Relaxed structures from a DFT study of AlH3(N(CH3)3) adsorbed on Al-terminated θ-CuAl2(001) precovered with 2.2 acac per nm²

They can include metastable forms and reference structures, such as a clean host or a free molecule. Learned potentials proposed many of the starting structures, and made any amorphous part.

A slab (Al81C23Cu30H40NO8), relaxed in rev-vdW-DF2 with the first 60 atoms held:
183
Lattice="13.5152 0 0 0 13.5152 0 0 0 30" pbc="T T F"
Al 2.275 0.068 6
Al 5.474 0.428 6
Al 13.447 2.275 6
Al 3.131 2.635 6
Al 7.681 2.771 6
Al 10.88 3.131 6
Al 5.338 4.978 6
Al 8.537 5.338 6
Al 13.087 5.474 6
Al 2.771 5.834 6
Al 10.744 7.681 6
Al 0.428 8.041 6
Al 4.978 8.177 6
Al 8.177 8.537 6
Al 2.635 10.384 6
Al 5.834 10.744 6
Al 10.384 10.88 6
Al 0.068 11.24 6
Al 8.041 13.087 6
Al 11.24 13.447 6
Cu 0 0 7.218
Cu 9.461 1.352 7.218
Cu 5.406 2.703 7.218
Cu 1.352 4.055 7.218
Cu 10.812 5.406 7.218
Cu 6.758 6.758 7.218
Cu 2.703 8.109 7.218
Cu 12.164 9.461 7.218
Cu 8.109 10.812 7.218
Cu 4.055 12.164 7.218
Al 3.987 0.924 8.435
Al 7.186 1.284 8.435
Al 11.736 1.419 8.435
Al 1.419 1.779 8.435
Al 9.393 3.627 8.435
Al 12.591 3.987 8.435
Al 3.627 4.122 8.435
Al 6.826 4.482 8.435
Al 1.284 6.33 8.435
Al 4.482 6.69 8.435
Al 9.033 6.826 8.435
Al 12.232 7.186 8.435
Al 6.69 9.033 8.435
Al 9.889 9.393 8.435
Al 0.924 9.529 8.435
Al 4.122 9.889 8.435
Al 12.096 11.736 8.435
Al 1.779 12.096 8.435
Al 6.33 12.232 8.435
Al 9.529 12.591 8.435
Cu 0 0 9.653
Cu 9.461 1.352 9.653
Cu 5.406 2.703 9.653
Cu 1.352 4.055 9.653
Cu 10.812 5.406 9.653
Cu 6.758 6.758 9.653
Cu 2.703 8.109 9.653
Cu 12.164 9.461 9.653
Cu 8.109 10.812 9.653
Cu 4.055 12.164 9.653
Al 2.279 0.066 10.767
Al 5.501 0.405 10.818
Al 3.106 2.614 10.814
Al 7.705 2.797 10.811
Al 5.315 5 10.816
Al 8.533 5.346 10.774
Al 2.768 5.828 10.767
Al 10.632 7.691 10.78
Al 0.416 7.924 10.778
Al 10.395 10.993 10.777
Al 0.18 11.232 10.779
Al 8.05 13.092 10.774
Al 11.269 0.048 10.919
Al 13.437 2.273 10.926
Al 10.884 3.136 10.932
Al 13.054 5.358 10.921
Al 4.975 8.184 10.925
Al 8.067 8.566 10.914
Al 2.749 10.357 10.915
Al 5.839 10.74 10.929
Cu 9.436 1.388 12.078
Cu 5.402 2.703 12.117
Cu 1.371 4.02 12.078
Cu 6.722 6.729 12.075
Cu 4.09 12.194 12.075
Cu 0.008 0.007 12.182
Cu 10.796 5.404 12.187
Cu 2.708 8.098 12.177
Cu 12.164 9.459 12.183
Cu 8.108 10.827 12.179
Al 3.839 1 13.012
Al 7.115 1.157 13.016
Al 3.693 4.259 13.014
Al 6.962 4.405 13.015
Al 12.378 7.141 12.967
Al 9.842 9.243 12.966
Al 0.973 9.681 12.954
Al 11.94 11.781 12.957
Al 1.651 6.158 13.268
Al 8.85 6.451 13.291
Al 1.952 12.467 13.273
Al 9.146 12.775 13.292
Al 11.655 1.45 13.386
Al 1.312 1.851 13.396
Al 9.488 3.558 13.396
Al 12.666 3.961 13.385
Al 4.547 6.784 13.385
Al 6.658 8.955 13.354
Al 4.161 9.97 13.36
Al 6.27 12.143 13.383
O 0.093 6.515 14.232
O 9.203 8.025 14.232
O 1.607 10.898 14.234
O 10.72 12.408 14.224
C 7.877 8.438 14.946
C 2.928 10.479 14.947
C 11.148 0.2 14.963
O 0.863 2.499 15.028
O 9.952 2.896 15.017
C 13.18 5.205 14.968
O 5.177 7.22 15.024
O 5.624 11.678 15.011
H 11.206 6.056 15.387
H 2.09 8.501 15.361
H 8.747 10.396 15.406
H 13.117 12.86 15.387
C 9.931 0.628 15.71
C 9.43 1.895 15.742
C 1.383 3.505 15.746
C 0.881 4.771 15.71
C 6.193 6.706 15.732
C 7.457 7.214 15.686
C 3.356 11.694 15.697
C 4.621 12.2 15.73
H 5.432 0.654 15.934
H 3.377 2.748 15.947
H 5.44 4.712 15.949
C 12.073 5.628 15.919
C 2.546 9.354 15.893
C 8.247 9.552 15.91
C 12.252 13.292 15.92
H 7.44 2.659 15.955
H 1.328 5.505 16.397
H 8.195 6.783 16.377
H 3.453 8.981 16.395
H 7.33 9.945 16.375
H 2.621 12.139 16.384
H 9.499 13.411 16.408
H 12.613 0.664 16.464
H 11.714 4.746 16.472
H 11.906 9.489 16.451
C 8.258 2.281 16.595
C 2.564 3.128 16.592
C 5.829 5.527 16.586
H 12.431 6.382 16.643
H 11.876 12.549 16.645
C 5.003 13.379 16.576
H 8.902 9.171 16.714
H 1.836 9.706 16.66
H 4.145 0.273 17.125
H 7.888 1.435 17.189
H 2.939 3.976 17.179
H 6.687 5.156 17.161
H 2.29 2.305 17.273
H 8.54 3.106 17.269
H 5.017 5.802 17.279
H 5.791 13.09 17.291
H 0.368 10.818 17.738
H 0.436 8.357 17.828
Al 11.185 9.529 17.893
H 10.472 10.91 18.322
H 10.522 8.16 18.427
C 0.094 10.833 18.8
C 0.156 8.404 18.888
H 12.979 11.712 18.989
H 13.084 7.512 19.14
N 12.841 9.609 19.124
H 1.008 10.891 19.416
H 1.068 8.436 19.509
C 12.407 9.651 20.539
H 11.771 10.531 20.694
H 11.827 8.748 20.764
H 13.283 9.705 21.209

A slab (Al81C23Cu30H40NO8), relaxed in rev-vdW-DF2 with the first 60 atoms held:
183
Lattice="13.5152 0 0 0 13.5152 0 0 0 30" pbc="T T F"
Al 2.275 0.068 6
Al 5.474 0.428 6
Al 13.447 2.275 6
Al 3.131 2.635 6
Al 7.681 2.771 6
Al 10.88 3.131 6
Al 5.338 4.978 6
Al 8.537 5.338 6
Al 13.087 5.474 6
Al 2.771 5.834 6
Al 10.744 7.681 6
Al 0.428 8.041 6
Al 4.978 8.177 6
Al 8.177 8.537 6
Al 2.635 10.384 6
Al 5.834 10.744 6
Al 10.384 10.88 6
Al 0.068 11.24 6
Al 8.041 13.087 6
Al 11.24 13.447 6
Cu 0 0 7.218
Cu 9.461 1.352 7.218
Cu 5.406 2.703 7.218
Cu 1.352 4.055 7.218
Cu 10.812 5.406 7.218
Cu 6.758 6.758 7.218
Cu 2.703 8.109 7.218
Cu 12.164 9.461 7.218
Cu 8.109 10.812 7.218
Cu 4.055 12.164 7.218
Al 3.987 0.924 8.435
Al 7.186 1.284 8.435
Al 11.736 1.419 8.435
Al 1.419 1.779 8.435
Al 9.393 3.627 8.435
Al 12.591 3.987 8.435
Al 3.627 4.122 8.435
Al 6.826 4.482 8.435
Al 1.284 6.33 8.435
Al 4.482 6.69 8.435
Al 9.033 6.826 8.435
Al 12.232 7.186 8.435
Al 6.69 9.033 8.435
Al 9.889 9.393 8.435
Al 0.924 9.529 8.435
Al 4.122 9.889 8.435
Al 12.096 11.736 8.435
Al 1.779 12.096 8.435
Al 6.33 12.232 8.435
Al 9.529 12.591 8.435
Cu 0 0 9.653
Cu 9.461 1.352 9.653
Cu 5.406 2.703 9.653
Cu 1.352 4.055 9.653
Cu 10.812 5.406 9.653
Cu 6.758 6.758 9.653
Cu 2.703 8.109 9.653
Cu 12.164 9.461 9.653
Cu 8.109 10.812 9.653
Cu 4.055 12.164 9.653
Al 2.279 0.063 10.772
Al 5.495 0.405 10.819
Al 3.107 2.612 10.814
Al 7.705 2.791 10.817
Al 5.316 5.001 10.82
Al 8.533 5.34 10.769
Al 2.767 5.828 10.77
Al 10.627 7.691 10.773
Al 0.419 7.923 10.772
Al 10.393 10.998 10.771
Al 0.185 11.231 10.773
Al 8.044 13.092 10.769
Al 11.272 0.052 10.918
Al 13.443 2.273 10.932
Al 10.886 3.131 10.932
Al 13.057 5.354 10.917
Al 4.977 8.183 10.933
Al 8.056 8.568 10.921
Al 2.754 10.354 10.917
Al 5.835 10.74 10.933
Cu 9.436 1.382 12.079
Cu 5.407 2.702 12.114
Cu 1.376 4.021 12.079
Cu 6.729 6.73 12.078
Cu 4.085 12.192 12.079
Cu 0.013 0.006 12.183
Cu 10.801 5.398 12.182
Cu 2.711 8.096 12.181
Cu 12.164 9.459 12.181
Cu 8.1 10.823 12.182
Al 12.389 7.134 12.945
Al 9.839 9.24 12.946
Al 0.974 9.682 12.945
Al 11.94 11.785 12.945
Al 3.848 1.002 13.015
Al 7.112 1.148 13.017
Al 3.697 4.249 13.017
Al 6.966 4.405 13.012
Al 1.664 6.151 13.284
Al 8.86 6.45 13.28
Al 1.956 12.474 13.288
Al 9.15 12.764 13.281
Al 11.65 1.452 13.394
Al 1.325 1.849 13.392
Al 9.487 3.559 13.385
Al 12.678 3.954 13.392
Al 4.545 6.771 13.374
Al 6.651 8.938 13.402
Al 4.156 9.979 13.39
Al 6.263 12.14 13.386
O 0.092 6.517 14.225
O 9.226 8.02 14.226
O 1.588 10.899 14.224
O 10.72 12.4 14.223
C 11.149 0.19 14.964
O 0.855 2.517 15.012
O 9.975 2.881 14.995
C 13.18 5.212 14.965
O 5.24 7.272 14.977
C 7.922 8.445 14.968
C 2.895 10.477 14.962
O 5.585 11.662 15
H 11.206 6.059 15.377
H 2.058 8.499 15.381
H 8.766 10.421 15.384
H 13.122 12.853 15.378
C 9.935 0.624 15.71
C 9.441 1.893 15.731
C 1.378 3.513 15.743
C 0.88 4.781 15.712
C 6.222 6.73 15.715
C 7.49 7.227 15.709
C 3.324 11.696 15.705
C 4.592 12.193 15.731
H 5.379 0.66 15.931
H 7.464 2.69 15.936
H 5.483 4.724 15.861
C 12.071 5.633 15.915
C 2.482 9.367 15.916
C 8.342 9.554 15.92
C 12.258 13.282 15.914
H 3.359 2.729 15.967
H 1.314 5.509 16.413
H 8.212 6.785 16.41
H 2.597 12.132 16.405
H 9.499 13.416 16.414
H 12.62 0.651 16.462
H 11.711 4.748 16.463
C 5.815 5.54 16.531
H 3.37 9.013 16.461
H 7.457 9.911 16.469
C 8.274 2.3 16.579
C 2.543 3.12 16.602
H 12.431 6.38 16.645
H 9.091 9.193 16.649
H 1.735 9.725 16.648
H 11.895 12.536 16.645
C 4.989 13.367 16.576
H 4.146 0.236 17.165
H 7.888 1.462 17.175
H 2.921 3.965 17.192
H 6.635 5.173 17.162
H 4.948 5.798 17.161
H 2.25 2.302 17.281
H 8.57 3.122 17.251
H 5.808 13.08 17.256
H 5.121 5.725 19.622
H 3.606 6.661 19.879
H 3.874 3.654 20.106
H 2.386 4.633 20.366
C 4.497 6.248 20.368
C 3.277 4.212 20.849
H 5.072 7.07 20.814
H 5.899 4.204 21.401
N 4.076 5.313 21.435
H 2.961 3.532 21.65
H 1.724 6.817 21.854
C 5.269 4.76 22.117
H 5.848 5.584 22.552
Al 2.92 6.335 22.819
H 4.946 4.088 22.921
H 3.983 7.451 23.279
H 2.603 5.137 23.843

A slab (Al80C20Cu30H28O8), relaxed in rev-vdW-DF2 with the first 60 atoms held:
166
Lattice="13.5152 0 0 0 13.5152 0 0 0 27.5" pbc="T T F"
Al 2.275 0.068 6
Al 5.474 0.428 6
Al 13.447 2.275 6
Al 3.131 2.635 6
Al 7.681 2.771 6
Al 10.88 3.131 6
Al 5.338 4.978 6
Al 8.537 5.338 6
Al 13.087 5.474 6
Al 2.771 5.834 6
Al 10.744 7.681 6
Al 0.428 8.041 6
Al 4.978 8.177 6
Al 8.177 8.537 6
Al 2.635 10.384 6
Al 5.834 10.744 6
Al 10.384 10.88 6
Al 0.068 11.24 6
Al 8.041 13.087 6
Al 11.24 13.447 6
Cu 0 0 7.218
Cu 9.461 1.352 7.218
Cu 5.406 2.703 7.218
Cu 1.352 4.055 7.218
Cu 10.812 5.406 7.218
Cu 6.758 6.758 7.218
Cu 2.703 8.109 7.218
Cu 12.164 9.461 7.218
Cu 8.109 10.812 7.218
Cu 4.055 12.164 7.218
Al 3.987 0.924 8.435
Al 7.186 1.284 8.435
Al 11.736 1.419 8.435
Al 1.419 1.779 8.435
Al 9.393 3.627 8.435
Al 12.591 3.987 8.435
Al 3.627 4.122 8.435
Al 6.826 4.482 8.435
Al 1.284 6.33 8.435
Al 4.482 6.69 8.435
Al 9.033 6.826 8.435
Al 12.232 7.186 8.435
Al 6.69 9.033 8.435
Al 9.889 9.393 8.435
Al 0.924 9.529 8.435
Al 4.122 9.889 8.435
Al 12.096 11.736 8.435
Al 1.779 12.096 8.435
Al 6.33 12.232 8.435
Al 9.529 12.591 8.435
Cu 0 0 9.653
Cu 9.461 1.352 9.653
Cu 5.406 2.703 9.653
Cu 1.352 4.055 9.653
Cu 10.812 5.406 9.653
Cu 6.758 6.758 9.653
Cu 2.703 8.109 9.653
Cu 12.164 9.461 9.653
Cu 8.109 10.812 9.653
Cu 4.055 12.164 9.653
Al 5.543 0.418 10.737
Al 3.094 2.518 10.714
Al 7.711 2.81 10.831
Al 5.304 4.973 10.796
Al 13.133 5.508 10.774
Al 10.648 7.723 10.774
Al 8.137 8.552 10.831
Al 2.616 10.381 10.819
Al 0.049 11.224 10.789
Al 11.232 13.445 10.844
Al 13.306 2.261 10.908
Al 10.794 3.182 10.945
Al 8.528 5.354 10.922
Al 0.463 8.061 10.851
Al 4.981 8.159 10.854
Al 5.84 10.728 10.851
Al 10.38 10.888 10.932
Al 8.124 13.079 10.858
Al 2.23 13.512 10.852
Al 2.669 5.857 10.957
Cu 10.854 5.476 12.048
Cu 9.512 1.376 12.116
Cu 5.475 2.647 12.071
Cu 1.271 3.973 12.098
Cu 2.704 8.16 12.087
Cu 12.114 9.4 12.102
Cu 4.037 12.115 12.147
Cu 6.71 6.689 12.189
Cu 8.107 10.884 12.156
Cu 13.429 13.448 12.182
Al 12.38 7.141 12.911
Al 3.925 0.916 13.026
Al 3.579 3.864 12.977
Al 6.275 12.577 12.999
Al 1.412 1.668 13.115
Al 4.247 9.796 13.113
Al 1.754 11.909 13.075
Al 4.205 6.541 13.19
Al 9.042 6.855 13.225
Al 6.782 8.994 13.175
Al 7.373 1.611 13.282
Al 12.539 4.148 13.264
Al 9.819 9.436 13.325
Al 12.569 11.404 13.348
Al 0.915 9.379 13.356
Al 11.498 0.789 13.505
Al 6.115 4.642 13.477
Al 9.608 3.717 13.579
Al 8.907 12.796 13.617
Al 1.387 5.583 13.903
O 0.192 6.932 14.225
O 10.609 12.888 14.333
O 8.086 2.962 14.435
O 11.279 3.419 14.414
O 9.238 5.401 14.479
O 2.854 6.252 14.782
O 0.182 4.473 14.886
C 11.304 11.721 14.926
C 0.522 8.175 15.007
C 11.695 2.149 15.068
C 7.034 3.808 15.148
H 5.604 2.143 15.244
O 8.318 12.049 15.236
H 11.913 8.467 15.276
C 10.264 10.664 15.271
C 13.071 2.284 15.62
C 0.435 3.32 15.591
H 2.587 3.476 15.693
C 8.958 11.007 15.679
H 9.701 1.67 15.844
C 8.773 5.461 15.787
C 2.785 7.234 15.765
C 1.734 8.067 15.847
C 6.135 2.844 15.909
C 12.824 8.396 15.889
H 10.689 9.851 15.866
H 4.906 7.455 16.016
H 7.292 9.707 16.006
H 12.744 12.961 15.996
C 7.699 4.725 16.105
H 13.382 1.436 16.235
C 10.708 1.912 16.213
H 9.691 7.335 16.248
C 12.013 12.164 16.203
C 1.716 3.343 16.364
H 5.367 3.414 16.457
H 12.927 9.323 16.471
H 6.72 2.255 16.639
C 4.002 7.27 16.629
H 12.701 7.554 16.595
H 1.772 8.818 16.643
C 8.151 10.112 16.572
H 12.575 11.319 16.627
C 9.588 6.326 16.684
H 10.64 2.827 16.83
H 10.609 5.918 16.781
H 11.042 1.089 16.854
H 1.86 2.415 16.931
H 8.737 9.283 16.987
H 11.296 12.513 16.967
H 1.713 4.197 17.063
H 7.322 4.762 17.131
H 4.154 6.302 17.136
H 3.931 8.064 17.383
H 7.732 10.717 17.391
H 9.136 6.407 17.681
